Relaxed crystal structures

RhAg8 (I4/mmm), relaxed in r2SCAN:
{"group": "I4/mmm", "cell": {"a": 8.584, "c": 4.109}, "sites": [["Rh", "2a", 0, 0, 0], ["Ag", "8h", 0.3358, 0.3358, 0], ["Ag", "8i", 0.3305, 0, 0]]}

SrAg3As2 (C2/m), relaxed in r2SCAN:
{"group": "C2/m", "cell": {"a": 16.483, "b": 4.393, "c": 7.915, "beta": 115.71}, "sites": [["Sr", "4i", 0.1444, 0, 0.0617], ["Ag", "4i", 0.0538, 0, 0.3945], ["Ag", "4i", 0.3112, 0, 0.559], ["Ag", "4i", 0.4001, 0, 0.3186], ["As", "4i", 0.2012, 0, 0.7215], ["As", "4i", 0.4829, 0, 0.8274]]}

Mg2Ag5Al (P4/mmm), relaxed in LDA:
{"group": "P4/mmm", "cell": {"a": 4.439, "c": 6.566}, "sites": [["Al", "1a", 0, 0, 0], ["Mg", "1b", 0, 0, 0.5], ["Mg", "1c", 0.5, 0.5, 0], ["Ag", "1d", 0.5, 0.5, 0.5], ["Ag", "4i", 0, 0.5, 0.2381]]}

Mg2Ag5Al (Pbam), relaxed in LDA:
{"group": "Pbam", "cell": {"a": 5.545, "b": 10.919, "c": 4.269}, "sites": [["Mg", "4g", 0.1794, 0.1367, 0], ["Ag", "2b", 0, 0, 0.5], ["Ag", "4g", 0.1828, 0.3908, 0], ["Ag", "4h", 0.0788, 0.7451, 0.5], ["Al", "2d", 0, 0.5, 0.5]]}

Ag7Au2 (P-31m), relaxed in r2SCAN:
{"group": "P-31m", "cell": {"a": 5.027, "c": 7.122}, "sites": [["Ag", "1a", 0, 0, 0], ["Ag", "6k", 0.3336, 0, 0.3348], ["Au", "2c", "1/3", "2/3", 0]]}

CaAg10Al2 (Fmmm), relaxed in r2SCAN:
{"group": "Fmmm", "cell": {"a": 5.391, "b": 13.176, "c": 13.461}, "sites": [["Ca", "4a", 0, 0, 0], ["Ag", "8e", 0.25, 0.25, 0], ["Ag", "16m", 0, 0.107, 0.3875], ["Ag", "16m", 0, 0.1711, 0.1772], ["Al", "8d", 0.25, 0, 0.25]]}

CaAg10Al2 (C2/m), relaxed in r2SCAN:
{"group": "C2/m", "cell": {"a": 10.653, "b": 9.453, "c": 5.315, "beta": 117.23}, "sites": [["Ca", "2a", 0, 0, 0], ["Al", "4f", 0.25, 0.25, 0.5], ["Ag", "4e", 0.25, 0.25, 0], ["Ag", "4i", 0.3518, 0, 0.3343], ["Ag", "4g", 0, 0.3509, 0], ["Ag", "4i", 0.783, 0, 0.3106], ["Ag", "4h", 0, 0.217, 0.5]]}

SrAg3As2 (R-3m), relaxed in r2SCAN:
{"group": "R-3m", "cell": {"a": 4.394, "c": 26.499}, "sites": [["Sr", "3a", 0, 0, 0], ["Ag", "3b", 0, 0, 0.5], ["Ag", "6c", 0, 0, 0.2386], ["As", "6c", 0, 0, 0.4065]]}
